Relaxed crystal structures

Lu3BiV4O16 (P-4m2), relaxed in r2SCAN:
{"group": "P-4m2", "cell": {"a": 7.087, "c": 6.274}, "sites": [["Bi", "1a", 0, 0, 0], ["Lu", "1c", 0.5, 0.5, 0.5], ["Lu", "2g", 0, 0.5, 0.2471], ["V", "1d", 0, 0, 0.5], ["V", "1b", 0.5, 0.5, 0], ["V", "2g", 0, 0.5, 0.7437], ["O", "4j", 0.1896, 0, 0.6683], ["O", "4j", 0.3205, 0, 0.0759], ["O", "4k", 0.3143, 0.5, 0.1744], ["O", "4k", 0.1867, 0.5, 0.5711]]}

Lu3ScV4O16 (P-4m2), relaxed in r2SCAN:
{"group": "P-4m2", "cell": {"a": 6.962, "c": 6.187}, "sites": [["Sc", "1a", 0, 0, 0], ["Lu", "1c", 0.5, 0.5, 0.5], ["Lu", "2g", 0, 0.5, 0.2524], ["V", "1d", 0, 0, 0.5], ["V", "1b", 0.5, 0.5, 0], ["V", "2g", 0, 0.5, 0.7544], ["O", "4j", 0.1856, 0, 0.6795], ["O", "4j", 0.3077, 0, 0.0735], ["O", "4k", 0.3123, 0.5, 0.1761], ["O", "4k", 0.187, 0.5, 0.5771]]}

PbLu3V4O16 (I-42m), relaxed in r2SCAN:
{"group": "I-42m", "cell": {"a": 9.983, "c": 12.579}, "sites": [["Pb", "2a", 0, 0, 0], ["Pb", "2b", 0, 0, 0.5], ["Lu", "4d", 0, 0.5, 0.25], ["Lu", "8i", 0.2494, 0.2494, 0.1249], ["V", "4e", 0, 0, 0.2471], ["V", "4c", 0, 0.5, 0], ["V", "8i", 0.2586, 0.2586, 0.3725], ["O", "8i", 0.0957, 0.0957, 0.1625], ["O", "8i", 0.0963, 0.0963, 0.6723], ["O", "8i", 0.1481, 0.1481, 0.9638], ["O", "8i", 0.1713, 0.1713, 0.4627], ["O", "16j", 0.4066, 0.0924, 0.0874], ["O", "16j", 0.3456, 0.1586, 0.2869]]}

PbLu3V4O16 (Amm2), relaxed in r2SCAN:
{"group": "Amm2", "cell": {"a": 7.063, "b": 14.116, "c": 12.568}, "sites": [["Pb", "2a", 0, 0, 0], ["Pb", "2a", 0, 0, 0.498], ["Lu", "4e", 0.5, 0.2514, 0.2494], ["Lu", "4d", 0, 0.2499, 0.124], ["Lu", "2b", 0.5, 0, 0.8734], ["Lu", "2b", 0.5, 0, 0.377], ["V", "2a", 0, 0, 0.2445], ["V", "2a", 0, 0, 0.7533], ["V", "4e", 0.5, 0.2506, -0.0004], ["V", "4d", 0, 0.2589, 0.3716], ["V", "2b", 0.5, 0, 0.1256], ["V", "2b", 0.5, 0, 0.6273], ["O", "4d", 0, 0.0954, 0.1587], ["O", "4d", 0, 0.0963, 0.6728], ["O", "4c", 0.1901, 0, 0.8394], ["O", "4c", 0.1929, 0, 0.3243], ["O", "4d", 0, 0.1476, 0.9633], ["O", "4d", 0, 0.1719, 0.4622], ["O", "4c", 0.3128, 0, 0.0364], ["O", "4c", 0.3248, 0, 0.5368], ["O", "8f", 0.3141, 0.2503, 0.087], ["O", "4e", 0.5, 0.1568, 0.9139], ["O", "4e", 0.5, 0.1574, 0.4104], ["O", "8f", 0.1867, 0.2514, 0.2862], ["O", "4e", 0.5, 0.0933, 0.2101], ["O", "4e", 0.5, 0.0939, 0.7156]]}

PbLu3V4O16 (I-4), relaxed in r2SCAN:
{"group": "I-4", "cell": {"a": 9.972, "c": 12.595}, "sites": [["Pb", "2a", 0, 0, 0], ["Pb", "2c", 0, 0.5, 0.25], ["Lu", "2b", 0, 0, 0.5], ["Lu", "2d", 0, 0.5, 0.75], ["Lu", "8g", 0.2508, 0.2495, 0.1265], ["V", "4e", 0, 0, 0.2539], ["V", "4f", 0, 0.5, 0.5059], ["V", "8g", 0.2591, 0.2487, 0.3775], ["O", "8g", 0.0952, 0.0941, 0.1687], ["O", "8g", 0.1518, 0.1509, 0.9688], ["O", "8g", 0.0921, 0.0931, 0.659], ["O", "8g", 0.1583, 0.1602, 0.462], ["O", "8g", 0.0972, 0.5964, 0.4251], ["O", "8g", 0.165, 0.6724, 0.2136], ["O", "8g", 0.0947, 0.5941, 0.908], ["O", "8g", 0.1547, 0.649, 0.7071]]}

PbLu3V4O16 (I-42d), relaxed in r2SCAN:
{"group": "I-42d", "cell": {"a": 9.985, "c": 12.568}, "sites": [["Pb", "4a", 0, 0, 0], ["Lu", "4b", 0, 0, 0.5], ["Lu", "8d", 0.2512, 0.25, 0.125], ["V", "8c", 0, 0, 0.2542], ["V", "8d", 0.7475, 0.25, 0.125], ["O", "16e", 0.0929, 0.0936, 0.6591], ["O", "16e", 0.0952, 0.596, 0.4206], ["O", "16e", 0.1538, 0.1565, 0.4602], ["O", "16e", 0.1593, 0.6631, 0.2163]]}
